Relaxed structures from a DFT study of interstitial H near the interface of nitrided SiO2 on the polar faces of 4H-SiC

They can include metastable forms and reference structures, such as a clean host or a free molecule. Learned potentials proposed many of the starting structures, and made any amorphous part.

A periodic cell (C83H4N13O62Si122, charge +2, net moment 1 μB), relaxed in r2SCAN:
284
Lattice="11.0972 0 0 -0.4268 11.089 0 -0.4669 -0.38 26.8402" pbc="T T T"
C 7.992 0.699 0.555
C 2.034 2.057 0.722
C 3.294 7.283 0.688
C 0.217 7.944 0.679
C 10.136 2.938 0.804
C 6.346 6.514 0.758
N 5.015 1.38 0.934
C 1.223 5.056 0.874
N 8.382 8.786 0.896
N 5.414 9.567 0.876
N 2.459 10.252 0.95
N 10.551 10.971 0.909
N 7.105 3.609 0.984
N 4.203 4.285 0.984
N 9.258 5.822 1.015
Si 9.736 1.136 1.313
Si 5.034 7.852 1.276
Si 2.002 8.55 1.322
Si 10.054 9.288 1.292
Si 7.112 10.008 1.258
Si 1.585 0.326 1.365
Si 6.691 1.904 1.355
Si 3.765 2.59 1.364
Si 0.771 3.33 1.429
Si 8.787 4.135 1.435
Si 5.851 4.778 1.441
Si 2.953 5.514 1.428
Si 8.057 7.075 1.403
Si 4.148 10.76 1.363
Si -0.15 6.249 1.465
C 9.693 1.138 3.226
C 5.003 7.775 3.203
C 2.001 8.5 3.23
C 10.134 9.242 3.219
C 7.14 10.032 3.196
C 1.586 0.383 3.261
C 6.72 1.861 3.255
C 3.721 2.595 3.269
C 0.754 3.337 3.305
C 8.843 4.09 3.311
C 5.867 4.831 3.316
C 2.891 5.566 3.304
C -0.11 6.29 3.325
C 7.99 7.058 3.288
C 4.151 10.738 3.257
Si 8.848 10.494 3.85
Si 6.286 0.145 3.878
Si 3.295 0.874 3.892
Si 0.308 1.609 3.89
Si 8.418 2.358 3.896
Si 5.434 3.092 3.902
Si 2.462 3.832 3.916
Si 10.557 4.565 3.927
Si 7.57 5.33 3.927
Si 4.592 6.066 3.905
Si 1.6 6.791 3.905
Si 9.7 7.542 3.905
Si 6.71 8.301 3.857
Si 3.719 9.01 3.856
Si 0.732 9.744 3.871
C 6.287 0.147 5.788
C 3.298 0.881 5.796
C 0.31 1.619 5.797
C 8.424 2.361 5.803
C 5.439 3.099 5.803
C 2.455 3.841 5.813
C 10.561 4.576 5.82
C 7.575 5.326 5.822
C 4.59 6.068 5.805
C 1.597 6.799 5.806
C 9.701 7.545 5.804
C 6.709 8.291 5.774
C 3.721 9.012 5.773
C 0.737 9.749 5.781
C 8.849 10.497 5.773
Si 1.592 0.383 6.4
Si 9.703 1.13 6.41
Si 6.718 1.869 6.415
Si 3.732 2.604 6.413
Si 0.745 3.344 6.414
Si 8.852 4.086 6.423
Si 5.865 4.829 6.418
Si 2.882 5.571 6.413
Si -0.115 6.312 6.412
Si 7.991 7.058 6.413
Si 5.007 7.794 6.403
Si 2.018 8.525 6.409
Si 10.129 9.27 6.406
Si 7.14 10.01 6.4
Si 4.152 10.737 6.401
C 1.594 0.387 8.303
C 9.709 1.139 8.323
C 6.721 1.878 8.318
C 3.734 2.61 8.313
C 0.751 3.352 8.322
C 8.857 4.092 8.328
C 5.866 4.829 8.318
C 2.881 5.574 8.313
C -0.12 6.317 8.312
C 7.992 7.057 8.318
C 5.005 7.793 8.302
C 2.014 8.53 8.317
C 10.129 9.277 8.312
C 7.139 10.014 8.305
C 4.151 10.74 8.309
Si -0.107 -0.092 8.938
Si 7.998 0.646 8.937
Si 5.014 1.375 8.928
Si 2.032 2.102 8.908
Si 10.14 2.866 8.935
Si 7.152 3.605 8.946
Si 4.16 4.338 8.932
Si 1.169 5.098 8.905
Si 9.275 5.822 8.939
Si 6.279 6.561 8.928
Si 3.301 7.304 8.93
Si 0.302 8.04 8.94
Si 8.419 8.789 8.928
Si 5.432 9.51 8.932
Si 2.443 10.251 8.941
C 8.006 0.659 10.844
C 5.018 1.375 10.83
C 2.05 2.087 10.827
C 4.157 4.34 10.842
C 1.172 5.126 10.82
C 6.272 6.561 10.83
C 3.292 7.308 10.835
C 8.415 8.8 10.83
C 5.423 9.504 10.843
C -0.103 -0.08 10.853
C 10.174 2.882 10.886
C 7.171 3.616 10.861
C 9.273 5.827 10.854
C 0.285 8.039 10.86
C 2.434 10.249 10.86
Si 0.83 3.381 11.31
Si 6.718 1.89 11.447
Si 3.75 2.603 11.433
Si 2.884 5.593 11.437
Si 7.976 7.075 11.419
Si 7.122 10.019 11.448
Si 1.594 0.382 11.504
Si 9.718 1.147 11.461
Si 8.886 4.111 11.496
Si 5.868 4.84 11.458
Si -0.135 6.316 11.487
Si 4.992 7.775 11.477
Si 1.993 8.517 11.462
Si 10.113 9.298 11.46
Si 4.15 10.74 11.453
C 6.679 1.906 13.322
C 3.684 2.611 13.339
C 7.956 7.084 13.283
C 7.085 10.02 13.341
C 4.129 10.731 13.35
C 9.681 1.168 13.352
C 5.861 4.845 13.371
C 2.824 5.544 13.35
C -0.157 6.317 13.437
C 4.947 7.736 13.408
C 1.967 8.493 13.351
C 10.088 9.339 13.375
C 1.591 0.387 13.481
C 8.88 4.111 13.456
Si 2.278 3.792 13.627
Si 7.569 5.376 13.903
Si 9.613 7.641 13.926
Si 3.678 9.002 13.923
Si 6.245 0.176 13.954
Si 3.327 0.89 14.005
Si 8.381 2.38 13.973
Si 5.417 3.146 13.995
Si 1.569 6.756 14.025
Si 6.662 8.286 13.971
Si 8.757 10.541 13.96
Si 0.244 1.52 14.105
Si 4.537 5.982 14.05
Si 0.701 9.704 14.063
Si 10.492 4.702 14.248
C 0.713 3.408 14.533
O 7.79 5.51 15.526
H 6.67 8.274 15.452
O 3.468 8.956 15.547
O 3.625 0.994 15.626
O 8.382 2.186 15.607
N 9.39 7.81 15.635
O 8.54 10.729 15.595
N 6.29 0.412 15.694
C 0.52 2.381 15.701
N 5.364 3.11 15.744
O 4.506 5.665 15.682
N 1.66 6.751 15.793
N 0.7 9.354 15.801
O 10.362 5.348 16.146
Si 7.905 0.736 16.228
Si 5.053 1.472 16.301
H 1.42 2.136 16.258
H -0.331 2.584 16.342
Si 8.903 6.335 16.344
Si 2.124 8.405 16.261
Si 4.98 4.491 16.739
Si 10.431 8.719 16.685
Si 0.619 6.146 17.032
O -0.127 7.464 17.59
O 6.098 5.164 17.705
O 7.913 0.833 17.798
O 3.885 3.902 17.825
O 8.345 6.546 17.8
O 2.498 8.343 17.79
O 4.92 1.515 17.909
O 9.798 9.592 17.869
O 1.028 5.504 18.477
Si 6.915 6.275 18.546
O 6.095 7.667 18.653
O 0.304 0.567 18.823
Si 3.991 2.563 18.769
O 2.527 1.908 18.948
Si 7.618 0.331 19.307
Si 2.46 8.761 19.34
O 6.011 10.3 19.322
Si 10.025 10.404 19.254
O 2.097 10.335 19.392
Si 1.742 0.662 19.582
Si 5.562 8.778 19.723
O 8.576 10.772 19.783
O 3.963 8.625 19.894
O 7.41 5.727 19.963
Si 0.638 6.257 19.965
O 1.391 7.715 19.983
O 10.109 6.12 20.079
O 7.414 1.677 20.161
O 4.619 2.79 20.222
O -0.362 9.748 20.584
Si 8.789 5.445 20.778
O 8.927 3.824 20.883
O 6.21 8.405 21.142
O 1.429 0.806 21.172
O 1.179 5.583 21.342
Si 7.912 2.65 21.373
Si 5.119 2.582 21.752
O 6.543 3.343 21.91
Si 0.217 10.626 21.855
O 5.422 1.034 22.148
O 8.576 6.098 22.223
O 7.597 10.375 22.161
O 8.642 1.781 22.524
Si 6.594 9.162 22.507
O 3.975 3.087 22.75
O 10.524 0.002 22.779
O 1.272 9.865 22.814
Si 8.967 0.272 23.02
Si 1.288 5.742 22.961
O 5.301 9.776 23.245
O 2.337 6.888 23.413
O 7.322 8.115 23.45
Si 5.277 0.206 23.537
O 1.83 4.34 23.521
Si 7.73 6.568 23.503
O 6.408 5.651 23.676
O -0.099 6.096 23.706
O 3.719 0.194 23.887
Si 3.179 3.636 24.035
Si 2.04 10.324 24.179
O 8.62 -0.035 24.586
O 4.585 7.28 24.659
O 6.146 0.841 24.77
O 4.196 4.648 24.779
Si 5.295 5.828 24.826
O 8.648 6.513 24.81
Si 2.987 7.482 24.768
O 2.569 9.015 24.939
O 1.507 0.103 25.14
O 2.644 2.512 25.068
Si 10.141 6.032 25.083
O -0.055 2.13 25.212
O 8.278 2.341 25.349
Si 7.604 0.843 25.513
O 9.998 4.452 25.462
Si 1.423 1.63 25.682
Si 9.739 2.895 25.819
O 2.541 6.666 26.113
O -0.275 7.13 26.111
O 6.124 5.853 26.209
H 0.801 4.68 26.623

A periodic cell (C83H4N13O62Si122, charge -1), relaxed in r2SCAN:
284
Lattice="11.0972 0 0 -0.4268 11.089 0 -0.4669 -0.38 26.8402" pbc="T T T"
C 7.994 0.701 0.544
C 2.036 2.059 0.714
C 3.294 7.289 0.698
C 0.215 7.947 0.691
C 10.138 2.939 0.799
C 6.349 6.515 0.757
N 5.014 1.377 0.925
C 1.223 5.058 0.866
N 8.384 8.784 0.889
N 5.414 9.565 0.867
N 2.457 10.249 0.942
N 10.552 10.969 0.899
N 7.104 3.608 0.972
N 4.202 4.285 0.974
N 9.259 5.823 1.007
Si 9.738 1.134 1.313
Si 5.036 7.852 1.286
Si 2.001 8.55 1.338
Si 10.054 9.288 1.304
Si 7.113 10.006 1.259
Si 1.585 0.324 1.365
Si 6.69 1.902 1.356
Si 3.767 2.588 1.368
Si 0.772 3.332 1.431
Si 8.786 4.135 1.437
Si 5.851 4.776 1.442
Si 2.952 5.514 1.431
Si 8.058 7.074 1.409
Si 4.147 10.757 1.366
Si -0.15 6.249 1.472
C 9.693 1.133 3.215
C 6.719 1.855 3.244
C 5.002 7.771 3.198
C 1.999 8.496 3.232
C 10.134 9.238 3.215
C 7.139 10.028 3.186
C 4.15 10.732 3.249
C 1.586 0.379 3.251
C 3.72 2.591 3.26
C 0.754 3.333 3.295
C 8.842 4.087 3.301
C 5.865 4.827 3.305
C 2.89 5.563 3.296
C -0.11 6.286 3.32
C 7.991 7.055 3.281
Si 6.285 0.138 3.881
Si 3.295 0.869 3.897
Si 0.309 1.605 3.894
Si 8.418 2.352 3.896
Si 5.434 3.088 3.904
Si 2.461 3.828 3.921
Si 10.557 4.56 3.932
Si 7.568 5.326 3.929
Si 4.591 6.061 3.911
Si 1.599 6.785 3.916
Si 9.701 7.536 3.915
Si 6.709 8.295 3.863
Si 3.718 9.004 3.867
Si 0.731 9.74 3.882
Si 8.847 10.487 3.854
C 6.284 0.134 5.776
C 3.298 0.873 5.787
C 0.31 1.609 5.783
C 8.424 2.35 5.785
C 5.438 3.091 5.788
C 2.455 3.834 5.8
C 10.56 4.567 5.809
C 7.571 5.32 5.806
C 4.587 6.061 5.794
C 1.596 6.79 5.802
C 9.701 7.534 5.799
C 6.706 8.279 5.766
C 3.719 9 5.769
C 0.736 9.74 5.776
C 8.848 10.482 5.759
Si 1.591 0.375 6.412
Si 9.702 1.114 6.409
Si 6.716 1.858 6.413
Si 3.731 2.599 6.422
Si 0.746 3.335 6.426
Si 8.848 4.079 6.423
Si 5.861 4.822 6.423
Si 2.881 5.562 6.429
Si -0.115 6.3 6.428
Si 7.99 7.047 6.424
Si 5.005 7.782 6.417
Si 2.014 8.514 6.427
Si 10.129 9.257 6.42
Si 7.138 9.996 6.406
Si 4.148 10.725 6.411
C 1.593 0.375 8.291
C 9.705 1.112 8.287
C 6.715 1.86 8.289
C 3.734 2.602 8.296
C 0.749 3.339 8.302
C 8.847 4.082 8.294
C 5.859 4.821 8.301
C 2.881 5.563 8.305
C -0.117 6.301 8.304
C 7.994 7.043 8.311
C 5.005 7.777 8.299
C 2.01 8.515 8.318
C 10.131 9.258 8.31
C 7.137 9.993 8.292
C 4.144 10.722 8.297
Si -0.105 -0.106 8.947
Si 7.994 0.629 8.927
Si 5.006 1.36 8.927
Si 2.033 2.091 8.929
Si 10.126 2.843 8.915
Si 7.14 3.589 8.931
Si 1.172 5.08 8.938
Si 9.28 5.804 8.947
Si 6.283 6.546 8.944
Si 8.422 8.772 8.943
Si 5.428 9.496 8.941
Si 4.156 4.329 8.952
Si 3.298 7.288 8.955
Si 0.301 8.015 8.968
Si 2.433 10.239 8.962
C -0.101 -0.101 10.845
C 7.993 0.631 10.809
C 5.003 1.354 10.795
C 2.046 2.084 10.798
C 10.134 2.845 10.775
C 7.143 3.59 10.811
C 4.166 4.334 10.841
C 1.179 5.091 10.809
C 9.28 5.799 10.842
C 6.287 6.548 10.834
C 3.293 7.289 10.838
C 8.423 8.779 10.833
C 5.421 9.489 10.834
C 0.286 8.006 10.877
C 2.42 10.235 10.87
Si 9.708 1.136 11.435
Si 6.697 1.863 11.418
Si 0.778 3.343 11.357
Si 8.863 4.059 11.438
Si 8 7.048 11.444
Si 7.124 10.002 11.447
Si 1.588 0.405 11.535
Si 3.736 2.603 11.463
Si 5.877 4.82 11.472
Si 2.878 5.557 11.501
Si -0.113 6.259 11.534
Si 4.995 7.76 11.485
Si 1.995 8.494 11.495
Si 10.128 9.278 11.488
Si 4.141 10.731 11.454
C 0.821 3.34 13.124
C 9.692 1.147 13.301
C 6.681 1.863 13.277
C 3.771 2.598 13.306
C 8.864 4.036 13.32
C 8.011 7.06 13.308
C 7.106 10.008 13.331
C 4.12 10.715 13.339
C 5.92 4.835 13.382
C 2.898 5.567 13.363
C 4.992 7.747 13.403
C 1.969 8.479 13.379
C 10.116 9.31 13.396
C 1.572 0.425 13.53
C -0.133 6.223 13.5
Si 6.236 0.153 13.927
Si 8.376 2.338 13.889
Si 7.667 5.326 13.917
Si 3.688 8.988 13.922
Si 8.794 10.549 13.935
Si 3.328 0.925 13.997
Si 0.257 1.806 13.99
Si 5.442 3.116 13.96
Si 10.629 4.316 14
Si 4.579 5.994 14.029
Si 9.692 7.579 13.972
Si 6.709 8.271 13.965
Si 2.45 3.81 14.096
Si 1.599 6.7 14.088
Si 0.729 9.746 14.078
H 6.723 8.268 15.447
O 8.263 2.171 15.525
C -0.179 2.999 15.455
O 7.999 5.443 15.533
O 3.623 0.971 15.627
O 3.507 8.951 15.551
O 8.537 10.739 15.575
N 6.259 0.377 15.679
N 5.39 3.103 15.732
O 4.617 5.729 15.678
N 9.519 7.786 15.687
N 0.752 9.437 15.831
H 0.762 3.275 15.928
N 1.661 6.808 15.876
Si 7.875 0.73 16.169
H 10.177 2.801 16.213
Si 5.039 1.473 16.272
Si 2.155 8.449 16.291
Si 9.006 6.327 16.439
Si 4.999 4.5 16.691
Si -0.599 8.78 16.707
O 10.377 5.472 16.754
Si 0.647 6.27 17.187
O 6.125 5.159 17.696
O 0.064 7.702 17.743
O 7.901 0.859 17.754
O 3.928 3.95 17.828
O 8.219 6.777 17.752
O 2.616 8.45 17.826
O 9.769 9.694 17.834
O 4.901 1.523 17.898
Si 6.868 6.334 18.505
O 1.191 5.672 18.623
Si 4.002 2.606 18.733
O 5.949 7.662 18.694
O 0.288 0.662 18.83
O 2.519 2.009 18.974
Si 10.015 10.482 19.214
Si 7.621 0.387 19.26
O 6.037 10.333 19.329
Si 2.478 8.869 19.361
O 2.083 10.437 19.392
Si 1.73 0.758 19.569
Si 5.54 8.829 19.739
O 9.008 -0.221 19.785
O 7.437 5.802 19.922
Si 0.692 6.393 20.022
O 3.953 8.784 20.011
O 7.408 1.737 20.125
O 10.149 6.223 20.116
O 1.44 7.855 20.105
O 4.631 2.809 20.208
O -0.381 9.82 20.562
Si 8.807 5.522 20.735
O 8.934 3.892 20.856
O 6.235 8.439 21.142
O 1.417 0.88 21.173
Si 7.92 2.71 21.326
O 1.195 5.666 21.391
Si 5.131 2.618 21.725
Si 0.213 10.684 21.823
O 6.552 3.386 21.896
O 5.445 1.076 22.146
O 8.571 6.134 22.207
O 7.609 10.416 22.153
O 8.649 1.834 22.486
Si 6.613 9.201 22.497
O 3.993 3.12 22.746
O 10.532 0.052 22.778
O 1.267 9.913 22.79
Si 8.974 0.328 22.993
Si 1.298 5.786 22.991
O 5.321 9.813 23.246
O 2.353 6.923 23.444
Si 5.288 0.242 23.524
O 1.838 4.375 23.54
Si 7.734 6.605 23.483
O 7.339 8.159 23.452
O 6.4 5.702 23.663
O -0.092 6.128 23.734
O 3.727 0.229 23.86
Si 3.191 3.662 24.029
Si 2.043 10.362 24.147
O 8.622 0.012 24.561
O 4.596 7.319 24.692
O 6.144 0.872 24.771
O 4.203 4.682 24.775
Si 5.302 5.862 24.828
O 8.64 6.526 24.8
Si 2.998 7.527 24.789
O 2.581 9.063 24.921
O 1.515 0.133 25.12
O 2.654 2.536 25.061
Si 10.131 6.049 25.094
O -0.046 2.158 25.207
O 8.278 2.366 25.345
Si 7.606 0.865 25.51
O 9.989 4.466 25.459
Si 1.432 1.653 25.68
Si 9.742 2.909 25.822
O 2.532 6.708 26.119
O -0.288 7.146 26.118
O 6.136 5.862 26.206
H 0.801 4.684 26.616

A periodic cell (C83H4N13O62Si122, charge -1), relaxed in r2SCAN:
284
Lattice="11.0972 0 0 -0.4268 11.089 0 -0.4669 -0.38 26.8402" pbc="T T T"
C 7.982 0.709 0.549
C 2.021 2.072 0.716
C 3.277 7.299 0.71
C 0.198 7.961 0.708
C 10.123 2.947 0.802
C 6.335 6.522 0.763
N 5 1.385 0.926
C 1.208 5.069 0.867
N 8.37 8.794 0.893
N 5.401 9.574 0.87
N 2.444 10.258 0.948
N 10.538 10.979 0.902
N 7.089 3.615 0.976
N 4.188 4.293 0.976
N 9.245 5.833 1.014
Si 9.723 1.143 1.313
Si 5.022 7.86 1.286
Si 1.987 8.561 1.347
Si 10.04 9.299 1.31
Si 7.099 10.015 1.259
Si 1.571 0.334 1.362
Si 6.676 1.909 1.354
Si 3.752 2.597 1.365
Si 0.758 3.342 1.429
Si 8.771 4.143 1.437
Si 5.837 4.784 1.442
Si 2.938 5.523 1.432
Si 8.043 7.084 1.41
Si 4.134 10.765 1.365
Si -0.164 6.259 1.476
C 9.679 1.139 3.215
C 6.706 1.861 3.243
C 4.989 7.778 3.201
C 1.987 8.504 3.238
C 10.12 9.247 3.218
C 7.124 10.034 3.188
C 1.573 0.385 3.25
C 3.709 2.597 3.26
C 0.741 3.34 3.293
C 8.826 4.093 3.301
C 5.851 4.833 3.305
C 2.877 5.569 3.297
C -0.124 6.292 3.323
C 7.976 7.063 3.282
C 4.138 10.738 3.251
Si 6.273 0.145 3.881
Si 3.283 0.874 3.893
Si 0.295 1.61 3.887
Si 8.403 2.358 3.892
Si 5.422 3.094 3.902
Si 2.449 3.833 3.916
Si 10.543 4.566 3.927
Si 7.552 5.333 3.926
Si 4.579 6.067 3.909
Si 1.587 6.791 3.914
Si 9.685 7.544 3.911
Si 6.695 8.302 3.864
Si 3.706 9.011 3.868
Si 0.717 9.745 3.88
Si 8.832 10.493 3.852
C 6.274 0.14 5.779
C 3.287 0.875 5.784
C 0.297 1.609 5.775
C 8.409 2.353 5.782
C 5.43 3.095 5.787
C 2.445 3.836 5.795
C 10.546 4.571 5.802
C 7.555 5.327 5.803
C 4.578 6.065 5.792
C 1.585 6.793 5.798
C 9.685 7.54 5.793
C 6.692 8.285 5.77
C 3.709 9.006 5.772
C 0.724 9.739 5.773
C 8.832 10.482 5.754
Si 1.578 0.373 6.399
Si 9.687 1.112 6.396
Si 6.705 1.862 6.417
Si 3.725 2.602 6.411
Si 0.733 3.336 6.409
Si 8.831 4.086 6.409
Si 5.85 4.826 6.423
Si 2.874 5.564 6.416
Si -0.131 6.306 6.413
Si 7.976 7.052 6.422
Si 4.992 7.786 6.42
Si 2.005 8.515 6.424
Si 10.114 9.26 6.414
Si 7.126 10 6.408
Si 4.14 10.731 6.412
C 1.582 0.365 8.273
C 9.688 1.103 8.27
C 6.706 1.863 8.301
C 3.732 2.603 8.283
C 0.734 3.336 8.284
C 8.826 4.089 8.277
C 5.848 4.822 8.306
C 2.878 5.562 8.289
C -0.135 6.309 8.284
C 7.98 7.045 8.31
C 4.992 7.778 8.306
C 2.005 8.511 8.316
C 10.117 9.26 8.303
C 7.126 9.994 8.298
C 4.14 10.728 8.303
Si -0.118 -0.107 8.937
Si 7.984 0.628 8.935
Si 4.997 1.367 8.937
Si 2.034 2.078 8.887
Si 10.091 2.837 8.868
Si 7.131 3.593 8.938
Si 4.145 4.326 8.947
Si 1.163 5.096 8.889
Si 9.268 5.805 8.937
Si 6.272 6.547 8.949
Si 8.412 8.772 8.945
Si 5.42 9.495 8.948
Si 2.43 10.237 8.95
Si 3.288 7.278 8.958
Si 0.291 8.021 8.955
C 2.045 2.065 10.742
C 10.083 2.831 10.712
C 1.167 5.105 10.742
C -0.11 -0.103 10.837
C 7.985 0.629 10.826
C 4.994 1.367 10.825
C 7.14 3.596 10.828
C 4.15 4.324 10.847
C 9.274 5.799 10.833
C 6.276 6.543 10.84
C 8.415 8.776 10.835
C 5.414 9.482 10.844
C 2.427 10.232 10.848
C 3.28 7.267 10.857
C 0.28 8.016 10.856
Si 0.732 3.334 11.147
Si 9.706 1.137 11.438
Si 6.699 1.872 11.444
Si 8.868 4.063 11.446
Si 7.992 7.044 11.449
Si 1.592 0.388 11.502
Si 3.704 2.599 11.463
Si 5.865 4.819 11.485
Si 2.847 5.532 11.49
Si -0.116 6.271 11.5
Si 4.984 7.749 11.501
Si 1.988 8.502 11.483
Si 10.12 9.274 11.49
Si 7.12 9.995 11.463
Si 4.141 10.728 11.459
C 0.731 3.322 12.864
C 9.716 1.155 13.327
C 6.684 1.883 13.309
C 8.002 7.052 13.308
C 1.977 8.502 13.344
C 7.109 10.003 13.348
C 4.141 10.719 13.339
C 3.688 2.606 13.366
C 8.903 4.047 13.358
C 5.904 4.829 13.394
C 2.829 5.488 13.409
C -0.111 6.244 13.437
C 4.966 7.721 13.419
C 10.112 9.3 13.396
C 1.592 0.404 13.478
Si 6.254 0.159 13.947
Si 0.35 1.817 13.873
Si 8.409 2.355 13.924
Si 2.201 3.721 13.893
Si -0.368 4.369 13.919
Si 7.664 5.327 13.943
Si 3.683 8.996 13.93
Si 3.33 0.884 14.001
Si 5.42 3.126 13.994
Si 9.69 7.563 13.979
Si 6.7 8.255 13.981
Si 8.806 10.54 13.963
Si 4.543 5.958 14.058
Si 1.599 6.756 14.071
Si 0.719 9.733 14.09
C 0.699 3.21 15.173
H 6.713 8.253 15.461
O 3.497 9.029 15.546
O 3.632 0.973 15.625
O 8.386 2.192 15.563
O 7.941 5.449 15.551
O 8.546 10.739 15.595
N 6.295 0.411 15.691
O 4.565 5.678 15.697
N 9.522 7.734 15.682
N 5.373 3.103 15.756
N 1.718 6.876 15.773
N 0.741 9.442 15.833
Si 7.917 0.758 16.194
Si 5.047 1.463 16.295
H 0.675 3.163 16.253
Si 2.154 8.448 16.285
Si 9.042 6.262 16.45
Si 5.017 4.5 16.74
O 10.365 5.358 16.663
Si -0.518 8.618 16.73
H 1.6 4.719 16.79
Si 0.827 5.918 17.136
O 0.179 7.481 17.64
O 6.126 5.184 17.721
O 7.908 0.888 17.773
O 8.264 6.724 17.772
O 2.643 8.472 17.813
O 4.886 1.506 17.912
O 3.942 3.932 17.851
O 9.865 9.511 17.894
Si 6.895 6.357 18.521
O 5.99 7.701 18.673
O 0.27 0.595 18.823
Si 3.977 2.584 18.75
O 1.15 5.615 18.787
O 2.488 1.997 18.954
Si 10.028 10.392 19.221
Si 7.632 0.372 19.268
O 6.008 10.361 19.324
Si 2.478 8.867 19.35
O 2.103 10.444 19.398
Si 1.711 0.738 19.559
Si 5.539 8.845 19.728
O 8.567 10.765 19.736
O 7.402 5.839 19.965
O 3.956 8.765 20.005
Si 0.638 6.45 20.051
O 1.411 7.909 20.106
O 7.454 1.714 20.153
O 4.604 2.781 20.223
O 10.085 6.324 20.171
O -0.393 9.804 20.611
Si 8.785 5.556 20.762
O 8.92 3.92 20.853
O 6.245 8.47 21.133
O 1.401 0.881 21.164
Si 7.926 2.728 21.334
O 1.122 5.754 21.45
Si 5.119 2.628 21.738
Si 0.206 10.695 21.839
O 6.542 3.394 21.884
O 5.435 1.092 22.169
O 7.606 10.454 22.16
O 8.547 6.107 22.26
O 8.65 1.87 22.515
Si 6.616 9.228 22.49
O 10.532 0.082 22.796
O 3.984 3.149 22.758
O 1.261 9.932 22.813
Si 8.974 0.359 23.006
Si 1.265 5.831 23.028
O 5.318 9.824 23.247
O 7.342 8.185 23.448
Si 5.279 0.248 23.537
Si 7.707 6.625 23.506
O 2.339 6.954 23.48
O 1.813 4.41 23.554
O 6.36 5.739 23.673
O -0.117 6.168 23.786
O 3.721 0.241 23.885
Si 3.166 3.693 24.03
Si 2.032 10.38 24.167
O 8.62 0.029 24.573
O 6.133 0.874 24.789
O 4.171 4.71 24.791
Si 5.274 5.884 24.846
O 8.596 6.548 24.84
O 4.579 7.349 24.753
Si 2.979 7.554 24.82
O 2.566 9.091 24.96
O 1.499 0.154 25.134
O 2.634 2.559 25.061
Si 10.089 6.071 25.122
O -0.064 2.181 25.212
O 8.255 2.38 25.358
Si 7.595 0.874 25.516
O 9.956 4.484 25.476
Si 1.416 1.676 25.679
Si 9.72 2.924 25.826
O 2.496 6.725 26.138
O -0.317 7.165 26.143
O 6.122 5.855 26.216
H 0.785 4.699 26.617
